Relaxed surfaces of La2STe2 (Pnma)

Miller indices refer to the conventional cell with roughly a = 12.0 Å, b = 4.3 Å, c = 11.7 Å. A slab's termination, or an adsorbate's site, needn't be the most stable one. Unless it was free, the lattice is the bulk crystal's, which may come from another functional.

A (100) slab (8 La, 4 S and 8 Te atoms), relaxed in r2SCAN+rVV10:
20
Lattice="4.3256 0 0 0 11.6847 0 0 0 27.3832" pbc="T T F"
Te 1.081 3.537 7.637
La 3.244 5.554 8.412
Te 1.081 7.826 9.261
S 3.244 0.577 9.432
La 1.081 1.909 10.544
La 3.244 9.789 10.604
Te 3.244 4.376 11.277
S 1.081 11.029 12.11
La 1.081 5.755 13.227
Te 3.244 8.172 13.435
Te 1.081 2.33 13.948
La 3.244 11.598 14.156
S 3.244 5.186 15.274
Te 1.081 10.218 16.106
La 1.081 3.947 16.78
La 3.244 7.751 16.84
S 1.081 6.419 17.951
Te 3.244 1.984 18.122
La 1.081 11.396 18.971
Te 3.244 9.38 19.746

A (013) slab (32 La, 16 S and 32 Te atoms), relaxed in r2SCAN+rVV10:
80
Lattice="12.1654 0 0 0 17.4622 0 0 0 25.9219" pbc="T T F"
Te 9.198 0.416 7.976
Te 9.05 9.147 7.976
Te 6.402 5.967 8.06
Te 11.846 14.698 8.06
La 0.252 0.463 8.171
La 5.831 9.194 8.171
La 8.363 3.462 8.255
La 9.885 12.193 8.255
S 1.23 3.089 8.432
S 4.852 11.82 8.432
Te 3.032 7.867 8.845
Te 3.051 16.598 8.845
Te 5.546 2.222 8.956
S 10.402 5.522 8.97
Te 0.536 10.953 8.956
S 7.846 14.253 8.97
La 11.959 7.871 9.296
La 6.289 16.602 9.296
La 3.516 4.677 9.424
La 2.566 13.408 9.424
La 8.368 6.679 10.706
La 9.88 15.41 10.706
La 11.96 3.763 10.759
La 6.288 12.494 10.759
Te 11.748 0.516 11.19
S 1.242 6.195 11.242
Te 6.5 9.247 11.19
S 4.841 14.926 11.242
Te 8.822 3.402 11.311
Te 9.426 12.133 11.311
S 10.688 8.612 11.756
S 7.56 17.343 11.756
Te 5.499 5.506 11.877
Te 0.583 14.237 11.877
Te 2.741 2.6 11.959
Te 3.342 11.331 11.959
La 5.921 2.307 12.209
La 3.53 8.037 12.194
La 0.162 11.038 12.209
La 2.553 16.769 12.194
La 9.613 1.129 13.728
La 12.004 6.86 13.713
La 8.635 9.86 13.728
La 6.244 15.591 13.713
Te 11.582 3.66 14.045
Te 8.824 6.566 13.963
Te 6.666 12.392 14.045
Te 9.424 15.297 13.963
S 4.605 0.555 14.166
S 1.477 9.286 14.166
Te 2.739 5.764 14.611
Te 3.344 14.495 14.611
S 7.324 2.971 14.68
Te 5.666 8.65 14.731
S 10.924 11.702 14.68
Te 0.417 17.382 14.731
La 2.285 2.488 15.216
La 5.877 5.404 15.163
La 3.798 11.219 15.216
La 0.205 14.135 15.163
La 9.599 4.489 16.497
La 8.649 13.22 16.497
La 5.876 1.296 16.626
La 0.207 10.027 16.626
S 4.32 3.644 16.952
Te 11.629 6.944 16.966
S 1.763 12.375 16.952
Te 6.619 15.675 16.966
Te 9.115 1.299 17.077
Te 9.134 10.03 17.077
S 7.313 6.077 17.489
S 10.935 14.808 17.489
La 2.281 5.705 17.667
La 3.802 14.436 17.667
La 6.334 8.703 17.751
La 11.914 17.434 17.751
Te 2.968 0.02 17.946
Te 0.319 3.199 17.862
Te 3.115 8.751 17.946
Te 5.763 11.93 17.862

A (301) slab (24 La, 12 S and 24 Te atoms), relaxed in r2SCAN+rVV10 with the first 22 atoms held:
60
Lattice="4.3256 0 0 0 37.105 0 0 0 27.0421" pbc="T T F"
Te 3.244 12.99 11.56
Te 1.081 16.137 11.651
S 3.244 1.393 11.983
Te 1.081 24.306 11.991
S 3.244 21.145 12.399
Te 3.244 34.38 12.545
La 3.244 18.252 12.812
La 1.081 36.759 12.943
La 3.244 7.767 13.062
La 3.244 26.511 13.129
Te 1.081 10.203 13.535
Te 3.244 29.964 13.507
La 1.081 13.655 13.914
La 1.081 32.4 13.98
La 3.244 3.408 14.099
La 1.081 21.915 14.23
Te 1.081 5.787 14.497
S 1.081 19.022 14.643
S 1.081 1.669 15.059
Te 3.244 15.861 15.051
Te 3.244 24.029 15.391
Te 1.081 27.176 15.482
Te 1.081 4.886 7.962
Te 1.081 13.564 8.101
S 3.244 27.338 8.381
Te 3.244 23.198 8.608
S 3.244 9.781 8.709
La 3.244 7.045 9.076
La 1.081 25.669 9.131
La 3.244 15.418 9.382
Te 1.081 36.504 9.436
La 3.244 34.195 9.491
Te 3.244 18.886 9.573
Te 1.081 31.833 9.676
La 1.081 10.899 10.114
La 1.081 2.747 10.208
La 1.081 21.323 10.163
La 3.244 29.32 10.278
S 1.081 7.832 10.958
S 1.081 27.745 11.273
Te 3.244 4.796 11.356
Te 1.081 35.37 15.687
S 3.244 12.422 15.769
S 3.244 32.334 16.084
La 3.244 0.315 16.834
La 1.081 10.846 16.764
La 3.244 18.843 16.879
La 3.244 29.267 16.928
Te 3.244 8.333 17.366
Te 1.081 21.281 17.469
Te 3.244 3.663 17.606
La 1.081 5.972 17.551
La 1.081 24.749 17.66
La 3.244 14.498 17.911
La 1.081 33.121 17.966
S 1.081 30.385 18.333
Te 1.081 16.968 18.434
S 1.081 12.829 18.661
Te 3.244 26.603 18.941
Te 3.244 35.281 19.08

A (111) slab (24 La, 12 S and 24 Te atoms), relaxed in r2SCAN+rVV10:
60
Lattice="12.4596 0 0 1.5017 12.8239 0 0 0 26.597" pbc="T T F"
Te 9.323 9.988 7.687
Te 7.209 6.696 7.812
La 7.785 3.756 8.048
S 9.75 1.882 8.34
Te 12.961 7.02 8.257
S 3.999 8.48 8.342
Te 4.922 2.848 8.636
La 6.454 9.54 9.07
La 3.506 5.862 9.185
La 10.572 12.23 9.445
La 10.073 7.348 9.45
La 1.862 9.449 9.825
La 2.929 0.704 10.034
Te 1.413 3.528 10.023
Te 7.505 12.301 10.448
Te 13.823 12.621 10.362
S 8.421 4.306 10.693
La 10.878 2.742 10.843
S 4.24 10.689 11.147
Te 11.347 9.689 11.201
La 6.476 2.404 11.693
Te 7.736 8.352 11.657
S 2.25 7.37 11.751
Te 5.059 5.325 12.004
S 8.877 0.803 12.143
Te 11.291 5.716 12.126
Te 3.551 1.693 12.893
La 4.713 8.426 12.877
La 2.002 4.64 13.015
La 9.113 10.99 13.22
La 8.298 5.675 13.377
La 2.949 12.026 13.582
Te 12.358 2.148 13.704
La 12.697 8.24 13.72
S 7.032 3.038 14.454
Te 6.12 10.949 14.471
Te 12.352 11.341 14.593
S 2.701 9.295 14.846
La 9.433 1.438 14.904
Te 9.675 8.313 14.94
Te 6.064 6.976 15.396
S 0.711 5.977 15.45
La 5.031 1.099 15.754
S 8.989 12.359 15.904
Te 9.906 4.364 16.149
Te 3.587 4.045 16.235
Te 2.037 0.314 16.574
La 0.521 3.137 16.563
La 3.089 7.216 16.772
La 7.338 9.317 17.147
La 6.839 4.436 17.152
La 1.445 10.803 17.412
La 10.957 7.126 17.527
Te 10.987 0.994 17.961
S 6.159 1.959 18.257
S 13.411 8.186 18.255
Te 4.45 9.645 18.34
La 8.124 0.086 18.549
Te 10.202 9.97 18.785
Te 8.087 6.677 18.91
